Relaxed structures from a DFT study of interstitial H at the Frank partial of interstitial type in Si (Fd-3m)

They can include metastable forms and reference structures, such as a clean host or a free molecule. Learned potentials proposed many of the starting structures, and made any amorphous part.

The defect in the dipole's cell (HSi624, net moment 1 μB), relaxed in r2SCAN:
625
Lattice="20.0514 -20.3168 -0.0005 20.2121 20.3168 -0.0013 0 0 15.3992" pbc="T T T"
Si 25.359 -12.397 0.02
Si 18.649 -9.762 0.018
Si 14.162 -9.104 0.004
Si 20.896 -9.019 0.039
Si 14.158 -6.73 0.043
Si 25.583 6.767 0.04
Si 18.805 9.019 0.039
Si 25.598 9.163 0.001
Si 21.055 9.765 0.017
Si 14.337 12.403 0.02
Si 25.375 -10.054 0.059
Si 27.659 -9.525 0.103
Si 27.655 -7.144 0.119
Si 20.915 -6.671 0.079
Si 29.919 -6.562 0.131
Si 23.191 -5.993 0.1
Si 16.387 -5.877 0.068
Si 23.223 -3.625 0.14
Si 16.39 -3.504 0.119
Si 11.8 -2.808 0.12
Si 18.665 -2.733 0.129
Si 27.819 2.59 0.126
Si 21.035 2.745 0.129
Si 23.313 3.518 0.118
Si 16.452 3.605 0.141
Si 23.343 5.899 0.067
Si 16.5 5.981 0.1
Si 9.779 6.56 0.132
Si 18.78 6.667 0.079
Si 12.043 7.142 0.12
Si 12.041 9.524 0.103
Si 14.325 10.058 0.059
Si 29.935 -4.167 0.176
Si 25.502 -2.936 0.167
Si 18.71 -0.363 0.193
Si 20.983 0.374 0.193
Si 14.165 2.896 0.168
Si 9.756 4.164 0.177
Si 25.464 -0.536 0.283
Si 14.174 0.475 0.28
Si 11.914 -0.292 0.426
Si 27.713 0.169 0.433
Si 8.299 -1.34 1.472
Si 31.37 1.391 1.456
Si 6.011 -1.139 1.597
Si 33.657 1.164 1.594
Si 19.742 -19.148 1.748
Si 35.832 -1.936 1.736
Si 33.721 -1.1 1.653
Si 5.952 1.123 1.655
Si 3.841 1.952 1.738
Si 37.807 1.982 1.729
Si 22.086 18.345 1.73
Si 19.939 19.157 1.747
Si 17.549 -15.993 1.833
Si 6.39 -4.773 1.839
Si 8.505 -3.635 1.84
Si 31.115 3.711 1.821
Si 33.263 4.817 1.814
Si 22.133 16.002 1.833
Si 24.114 -16.065 1.869
Si 19.747 -15.205 1.853
Si 26.444 -13.255 1.945
Si 13.103 -13.172 1.87
Si 19.755 -12.875 1.897
Si 15.284 -12.216 1.893
Si 21.99 -12.149 1.919
Si 15.285 -9.858 1.928
Si 10.826 -9.554 1.891
Si 17.511 -9.013 1.949
Si 10.864 -7.18 1.89
Si 33.328 -4.726 1.895
Si 35.623 -4.239 1.867
Si 6.359 4.737 1.898
Si 26.765 6.002 1.941
Si 28.887 7.202 1.874
Si 22.206 9.023 1.944
Si 28.916 9.585 1.88
Si 24.437 9.876 1.921
Si 17.708 12.154 1.918
Si 24.44 12.235 1.885
Si 19.944 12.881 1.896
Si 26.622 13.217 1.864
Si 13.252 13.263 1.944
Si 19.937 15.213 1.852
Si 28.743 -10.443 2.031
Si 22.011 -9.814 1.961
Si 24.287 -9.19 1.987
Si 31.003 -7.495 2.041
Si 24.305 -6.829 2.023
Si 17.523 -6.652 1.99
Si 26.586 -6.214 2.049
Si 12.986 -6.018 1.972
Si 19.783 -5.884 2.009
Si 12.97 -3.586 2.037
Si 19.883 3.526 2.05
Si 26.728 3.548 2.017
Si 19.924 5.89 2.007
Si 13.111 6.208 2.048
Si 22.19 6.66 1.986
Si 15.392 6.828 2.022
Si 8.696 7.495 2.042
Si 15.414 9.191 1.986
Si 17.69 9.818 1.96
Si 10.958 10.442 2.032
Si 26.617 -3.811 2.085
Si 19.81 -3.521 2.051
Si 28.898 -3.174 2.142
Si 22.096 -2.798 2.069
Si 15.23 -2.731 2.051
Si 22.114 -0.421 2.128
Si 17.57 0.423 2.126
Si 24.461 2.725 2.05
Si 17.595 2.799 2.069
Si 10.791 3.157 2.137
Si 13.07 3.801 2.084
Si 15.304 -0.337 2.179
Si 24.377 0.329 2.181
Si 28.804 -0.748 2.434
Si 10.877 0.719 2.426
Si 8.826 -0.07 3.334
Si 30.847 0.1 3.316
Si 5.035 -1.931 3.544
Si 34.641 1.952 3.538
Si 32.52 -1.572 3.571
Si 2.879 -1.163 3.646
Si 36.797 1.177 3.642
Si 7.152 1.594 3.575
Si 20.756 -18.346 3.677
Si 36.837 -1.138 3.659
Si 2.842 1.15 3.662
Si 34.473 4.243 3.733
Si 18.923 18.355 3.676
Si 20.825 -16.003 3.773
Si 23.043 -15.267 3.796
Si 16.442 -15.225 3.758
Si 23.08 -12.953 3.841
Si 16.439 -12.902 3.812
Si 18.651 -12.099 3.828
Si 11.963 -10.22 3.819
Si 9.712 -6.534 3.804
Si 5.185 -4.221 3.754
Si 9.729 -4.145 3.789
Si 32.243 -3.864 3.815
Si 7.443 3.879 3.82
Si 29.939 4.17 3.801
Si 30 6.565 3.813
Si 32.132 7.733 3.797
Si 25.602 9.159 3.842
Si 27.76 10.239 3.808
Si 21.057 12.106 3.824
Si 27.796 12.608 3.791
Si 23.271 12.912 3.805
Si 16.618 12.96 3.84
Si 23.229 15.234 3.763
Si 16.643 15.275 3.794
Si 18.86 16.011 3.772
Si 25.359 -12.397 3.871
Si 25.375 -10.055 3.909
Si 18.654 -9.758 3.87
Si 14.124 -9.156 3.855
Si 20.902 -9.013 3.89
Si 14.138 -6.765 3.894
Si 20.924 -6.662 3.93
Si 16.372 -5.896 3.919
Si 23.349 5.9 3.908
Si 16.5 5.981 3.95
Si 18.78 6.668 3.928
Si 25.598 6.76 3.869
Si 18.805 9.019 3.888
Si 21.055 9.765 3.866
Si 14.326 10.058 3.909
Si 14.338 12.402 3.869
Si 27.659 -9.526 3.954
Si 27.655 -7.145 3.971
Si 29.92 -6.565 3.984
Si 23.202 -5.977 3.951
Si 29.935 -4.172 4.03
Si 23.241 -3.602 3.991
Si 16.382 -3.517 3.97
Si 25.527 -2.897 4.019
Si 11.8 -2.807 3.971
Si 18.659 -2.74 3.98
Si 18.706 -0.368 4.044
Si 20.98 0.372 4.044
Si 21.034 2.745 3.979
Si 27.883 2.803 3.971
Si 14.165 2.896 4.018
Si 23.313 3.519 3.966
Si 16.451 3.605 3.991
Si 9.756 4.164 4.027
Si 9.779 6.56 3.982
Si 12.044 7.142 3.97
Si 12.042 9.524 3.953
Si 25.513 -0.477 4.132
Si 14.174 0.476 4.131
Si 11.914 -0.292 4.277
Si 27.775 0.287 4.279
Si 8.298 -1.339 5.322
Si 31.378 1.353 5.317
Si 6.011 -1.139 5.447
Si 33.668 1.155 5.442
Si 33.729 -1.108 5.5
Si 5.951 1.122 5.505
Si 19.741 -19.149 5.597
Si 35.838 -1.942 5.583
Si 3.841 1.952 5.588
Si 37.806 1.981 5.578
Si 22.085 18.344 5.58
Si 19.938 19.156 5.597
Si 24.113 -16.065 5.719
Si 17.544 -15.994 5.678
Si 19.744 -15.206 5.7
Si 13.085 -13.201 5.718
Si 19.758 -12.875 5.748
Si 15.268 -12.227 5.738
Si 10.814 -9.568 5.742
Si 10.86 -7.19 5.738
Si 6.389 -4.774 5.688
Si 33.329 -4.727 5.743
Si 35.625 -4.243 5.716
Si 8.504 -3.634 5.69
Si 31.183 3.649 5.688
Si 6.358 4.736 5.748
Si 33.297 4.788 5.686
Si 28.844 7.214 5.741
Si 28.895 9.593 5.741
Si 24.44 12.233 5.732
Si 19.945 12.879 5.746
Si 26.621 13.215 5.712
Si 19.938 15.212 5.701
Si 22.134 16.001 5.683
Si 26.444 -13.255 5.794
Si 21.992 -12.148 5.77
Si 15.277 -9.87 5.776
Si 22.014 -9.813 5.812
Si 24.289 -9.187 5.836
Si 17.506 -9.017 5.797
Si 17.521 -6.656 5.839
Si 12.98 -6.027 5.822
Si 26.728 6.035 5.818
Si 22.194 6.661 5.831
Si 22.206 9.023 5.792
Si 15.415 9.191 5.836
Si 17.691 9.818 5.811
Si 24.439 9.873 5.766
Si 17.709 12.154 5.768
Si 13.253 13.262 5.793
Si 28.743 -10.444 5.882
Si 31.004 -7.497 5.892
Si 24.309 -6.824 5.872
Si 26.589 -6.207 5.898
Si 19.783 -5.884 5.858
Si 26.623 -3.8 5.934
Si 12.967 -3.591 5.886
Si 19.812 -3.52 5.9
Si 22.099 -2.792 5.919
Si 15.227 -2.734 5.901
Si 24.464 2.739 5.9
Si 17.594 2.798 5.918
Si 19.883 3.527 5.899
Si 26.724 3.596 5.885
Si 13.07 3.801 5.934
Si 19.926 5.891 5.854
Si 13.112 6.208 5.898
Si 15.393 6.828 5.872
Si 8.696 7.494 5.892
Si 10.959 10.441 5.882
Si 28.901 -3.158 5.987
Si 22.121 -0.416 5.975
Si 15.302 -0.339 6.028
Si 24.387 0.343 6.028
Si 17.568 0.422 5.976
Si 10.791 3.157 5.986
Si 28.813 -0.721 6.276
Si 10.876 0.72 6.276
Si 8.825 -0.069 7.184
Si 30.86 0.08 7.18
Si 5.035 -1.934 7.394
Si 32.535 -1.582 7.424
Si 7.151 1.594 7.425
Si 34.646 1.942 7.391
Si 20.755 -18.346 7.527
Si 2.879 -1.164 7.496
Si 36.838 -1.142 7.509
Si 2.841 1.15 7.512
Si 36.801 1.172 7.493
Si 18.925 18.353 7.526
Si 20.819 -16.004 7.623
Si 23.039 -15.267 7.646
Si 16.459 -15.227 7.615
Si 5.186 -4.224 7.605
Si 9.728 -4.148 7.638
Si 29.959 4.164 7.634
Si 34.502 4.232 7.603
Si 32.126 7.725 7.645
Si 27.79 12.612 7.645
Si 23.231 15.231 7.614
Si 16.645 15.273 7.644
Si 18.862 16.01 7.622
Si 23.082 -12.953 7.691
Si 16.433 -12.905 7.658
Si 25.361 -12.396 7.72
Si 18.646 -12.1 7.676
Si 11.96 -10.227 7.667
Si 18.652 -9.76 7.718
Si 14.121 -9.161 7.703
Si 20.901 -9.012 7.739
Si 14.136 -6.769 7.742
Si 9.71 -6.538 7.653
Si 32.248 -3.869 7.666
Si 7.443 3.879 7.67
Si 29.994 6.556 7.652
Si 25.571 6.778 7.741
Si 18.807 9.019 7.739
Si 25.589 9.171 7.701
Si 21.059 9.763 7.717
Si 27.746 10.248 7.666
Si 21.059 12.105 7.675
Si 14.339 12.402 7.719
Si 23.274 12.907 7.656
Si 16.618 12.959 7.69
Si 25.376 -10.053 7.758
Si 27.66 -9.524 7.803
Si 27.657 -7.142 7.819
Si 20.924 -6.662 7.779
Si 29.921 -6.559 7.831
Si 23.203 -5.975 7.8
Si 16.371 -5.898 7.767
Si 23.243 -3.599 7.84
Si 16.382 -3.518 7.818
Si 11.799 -2.81 7.82
Si 18.66 -2.74 7.829
Si 21.034 2.746 7.828
Si 27.892 2.814 7.818
Si 23.312 3.524 7.817
Si 16.451 3.605 7.84
Si 23.336 5.905 7.766
Si 16.502 5.981 7.8
Si 9.779 6.56 7.832
Si 18.785 6.667 7.779
Si 12.044 7.142 7.82
Si 12.042 9.523 7.803
Si 14.326 10.058 7.758
Si 29.938 -4.162 7.876
Si 25.529 -2.892 7.867
Si 18.708 -0.368 7.893
Si 20.983 0.374 7.892
Si 14.165 2.896 7.868
Si 9.756 4.164 7.877
Si 25.517 -0.471 7.98
Si 14.173 0.475 7.98
Si 11.913 -0.293 8.126
Si 27.777 0.297 8.125
Si 8.298 -1.339 9.171
Si 31.382 1.351 9.169
Si 6.01 -1.139 9.297
Si 33.671 1.153 9.297
Si 19.742 -19.149 9.448
Si 35.84 -1.943 9.437
Si 33.731 -1.109 9.357
Si 5.951 1.123 9.354
Si 3.841 1.952 9.437
Si 37.807 1.98 9.429
Si 22.085 18.343 9.43
Si 19.938 19.156 9.447
Si 17.546 -15.995 9.539
Si 6.389 -4.774 9.542
Si 8.504 -3.634 9.539
Si 31.183 3.648 9.534
Si 33.298 4.787 9.539
Si 22.134 16.001 9.533
Si 24.112 -16.065 9.567
Si 19.745 -15.206 9.555
Si 26.444 -13.255 9.644
Si 13.085 -13.203 9.565
Si 19.758 -12.875 9.595
Si 15.268 -12.228 9.586
Si 21.992 -12.148 9.617
Si 15.277 -9.871 9.624
Si 10.814 -9.569 9.59
Si 17.506 -9.018 9.646
Si 10.86 -7.191 9.587
Si 33.331 -4.728 9.595
Si 35.626 -4.244 9.567
Si 6.358 4.736 9.597
Si 28.844 7.211 9.583
Si 22.207 9.024 9.649
Si 28.895 9.591 9.589
Si 24.439 9.874 9.631
Si 17.709 12.154 9.618
Si 24.44 12.234 9.589
Si 19.945 12.879 9.596
Si 26.621 13.215 9.569
Si 13.254 13.261 9.644
Si 19.938 15.211 9.552
Si 28.743 -10.443 9.731
Si 22.014 -9.813 9.66
Si 24.289 -9.187 9.685
Si 31.003 -7.496 9.74
Si 24.309 -6.824 9.721
Si 17.521 -6.656 9.688
Si 26.589 -6.206 9.746
Si 12.98 -6.027 9.67
Si 19.783 -5.884 9.707
Si 12.967 -3.591 9.735
Si 19.812 -3.521 9.749
Si 15.227 -2.734 9.75
Si 24.464 2.739 9.748
Si 19.883 3.527 9.749
Si 26.723 3.597 9.732
Si 19.926 5.891 9.71
Si 26.728 6.036 9.67
Si 13.112 6.208 9.748
Si 22.194 6.661 9.694
Si 15.393 6.828 9.721
Si 8.696 7.494 9.741
Si 15.415 9.192 9.685
Si 17.691 9.818 9.66
Si 10.958 10.442 9.731
Si 26.624 -3.799 9.782
Si 28.902 -3.155 9.835
Si 22.099 -2.793 9.768
Si 22.122 -0.416 9.824
Si 17.568 0.422 9.824
Si 17.594 2.798 9.768
Si 10.791 3.157 9.836
Si 13.07 3.801 9.783
Si 15.302 -0.339 9.877
Si 24.387 0.343 9.877
Si 28.812 -0.718 10.123
Si 10.876 0.72 10.125
Si 8.825 -0.07 11.034
Si 30.854 0.088 11.035
Si 5.035 -1.931 11.244
Si 34.645 1.95 11.245
Si 32.527 -1.579 11.276
Si 2.879 -1.163 11.346
Si 36.799 1.175 11.344
Si 7.151 1.594 11.274
Si 20.755 -18.346 11.377
Si 36.837 -1.139 11.361
Si 2.841 1.15 11.362
Si 18.924 18.354 11.378
Si 20.825 -16.004 11.474
Si 23.043 -15.267 11.496
Si 16.445 -15.226 11.472
Si 23.08 -12.953 11.54
Si 16.439 -12.903 11.504
Si 18.651 -12.1 11.523
Si 11.963 -10.223 11.515
Si 9.712 -6.534 11.501
Si 5.184 -4.221 11.456
Si 9.729 -4.145 11.486
Si 32.246 -3.868 11.517
Si 7.443 3.879 11.519
Si 29.941 4.164 11.472
Si 34.479 4.239 11.47
Si 30 6.56 11.493
Si 32.132 7.73 11.493
Si 27.761 10.237 11.524
Si 21.056 12.106 11.526
Si 27.797 12.607 11.499
Si 23.27 12.912 11.508
Si 16.618 12.959 11.54
Si 23.229 15.235 11.465
Si 16.644 15.274 11.495
Si 18.861 16.011 11.472
Si 25.359 -12.397 11.569
Si 25.375 -10.054 11.607
Si 18.655 -9.759 11.566
Si 14.123 -9.157 11.552
Si 20.902 -9.013 11.587
Si 14.137 -6.766 11.591
Si 20.924 -6.662 11.628
Si 23.202 -5.977 11.649
Si 16.372 -5.897 11.616
Si 23.349 5.9 11.624
Si 16.5 5.981 11.65
Si 18.78 6.668 11.63
Si 25.597 6.763 11.611
Si 18.805 9.019 11.589
Si 25.602 9.161 11.561
Si 21.055 9.765 11.569
Si 14.326 10.057 11.608
Si 14.338 12.402 11.57
Si 27.66 -9.525 11.652
Si 27.655 -7.144 11.667
Si 29.92 -6.562 11.679
Si 29.936 -4.167 11.722
Si 23.242 -3.602 11.689
Si 16.381 -3.517 11.667
Si 25.528 -2.897 11.716
Si 11.8 -2.807 11.669
Si 18.659 -2.74 11.677
Si 18.706 -0.368 11.741
Si 20.981 0.372 11.741
Si 21.033 2.744 11.678
Si 27.879 2.804 11.667
Si 14.165 2.896 11.717
Si 23.312 3.519 11.668
Si 16.452 3.605 11.69
Si 9.756 4.164 11.726
Si 9.779 6.56 11.681
Si 12.044 7.142 11.669
Si 12.042 9.524 11.652
Si 25.512 -0.477 11.829
Si 14.174 0.476 11.829
Si 11.914 -0.292 11.975
Si 27.771 0.288 11.973
Si 8.299 -1.339 13.021
Si 31.376 1.371 13.023
Si 6.011 -1.139 13.147
Si 33.663 1.159 13.145
Si 33.724 -1.104 13.207
Si 5.952 1.123 13.204
Si 19.742 -19.148 13.298
Si 35.834 -1.939 13.287
Si 3.841 1.952 13.287
Si 37.807 1.981 13.28
Si 22.085 18.345 13.281
Si 19.938 19.157 13.298
Si 24.114 -16.065 13.418
Si 17.549 -15.994 13.386
Si 19.747 -15.205 13.403
Si 13.1 -13.18 13.413
Si 19.756 -12.874 13.446
Si 15.281 -12.219 13.43
Si 10.826 -9.553 13.441
Si 10.864 -7.18 13.435
Si 6.39 -4.773 13.39
Si 33.329 -4.727 13.445
Si 35.624 -4.241 13.416
Si 8.505 -3.635 13.39
Si 31.133 3.677 13.393
Si 6.359 4.737 13.447
Si 33.266 4.805 13.409
Si 24.44 12.236 13.436
Si 19.944 12.881 13.446
Si 26.622 13.217 13.416
Si 19.937 15.213 13.402
Si 22.133 16.002 13.384
Si 26.444 -13.255 13.494
Si 21.991 -12.149 13.468
Si 15.285 -9.861 13.472
Si 22.012 -9.814 13.51
Si 24.287 -9.189 13.534
Si 17.511 -9.014 13.493
Si 17.523 -6.653 13.536
Si 12.985 -6.018 13.52
Si 26.761 6 13.545
Si 22.19 6.661 13.539
Si 28.888 7.197 13.452
Si 22.206 9.024 13.496
Si 15.414 9.191 13.536
Si 28.918 9.582 13.45
Si 17.69 9.818 13.511
Si 24.437 9.877 13.476
Si 17.708 12.154 13.469
Si 13.253 13.262 13.494
Si 28.743 -10.443 13.58
Si 31.002 -7.495 13.59
Si 24.306 -6.827 13.57
Si 26.587 -6.211 13.595
Si 19.783 -5.885 13.556
Si 26.621 -3.807 13.63
Si 12.969 -3.586 13.584
Si 19.809 -3.522 13.598
Si 22.095 -2.8 13.616
Si 15.23 -2.731 13.599
Si 24.456 2.721 13.599
Si 17.595 2.799 13.618
Si 19.884 3.527 13.599
Si 26.717 3.546 13.601
Si 13.07 3.801 13.633
Si 19.924 5.89 13.557
Si 13.111 6.208 13.597
Si 15.392 6.828 13.572
Si 8.696 7.494 13.591
Si 10.958 10.443 13.581
Si 28.902 -3.165 13.68
Si 22.114 -0.424 13.673
Si 15.304 -0.337 13.727
Si 24.377 0.325 13.727
Si 17.57 0.423 13.674
Si 10.791 3.157 13.686
Si 28.808 -0.735 13.969
Si 10.877 0.72 13.975
Si 8.826 -0.07 14.884
Si 30.844 0.094 14.881
Si 5.035 -1.931 15.094
Si 32.519 -1.574 15.125
Si 7.152 1.594 15.124
Si 34.643 1.948 15.092
Si 20.756 -18.345 15.227
Si 2.88 -1.163 15.196
Si 36.837 -1.139 15.21
Si 2.842 1.151 15.212
Si 36.798 1.175 15.193
H 28.74 5.076 15.238
Si 18.923 18.355 15.227
Si 20.825 -16.003 15.323
Si 23.043 -15.266 15.346
Si 16.451 -15.224 15.315
Si 5.185 -4.221 15.305
Si 9.73 -4.147 15.337
Si 29.787 3.979 15.322
Si 34.489 4.238 15.304
Si 32.224 7.863 15.344
Si 27.795 12.607 15.344
Si 23.23 15.235 15.314
Si 16.642 15.276 15.345
Si 18.86 16.012 15.322
Si 23.08 -12.953 15.39
Si 16.433 -12.902 15.357
Si 18.646 -12.102 15.375
Si 12.015 -10.126 15.366
Si 9.713 -6.537 15.352
Si 32.244 -3.865 15.366
Si 7.444 3.879 15.369
Si 30.158 6.733 15.357
Si 27.755 10.239 15.365
Si 21.057 12.107 15.375
Si 23.271 12.912 15.356
Si 16.617 12.961 15.39
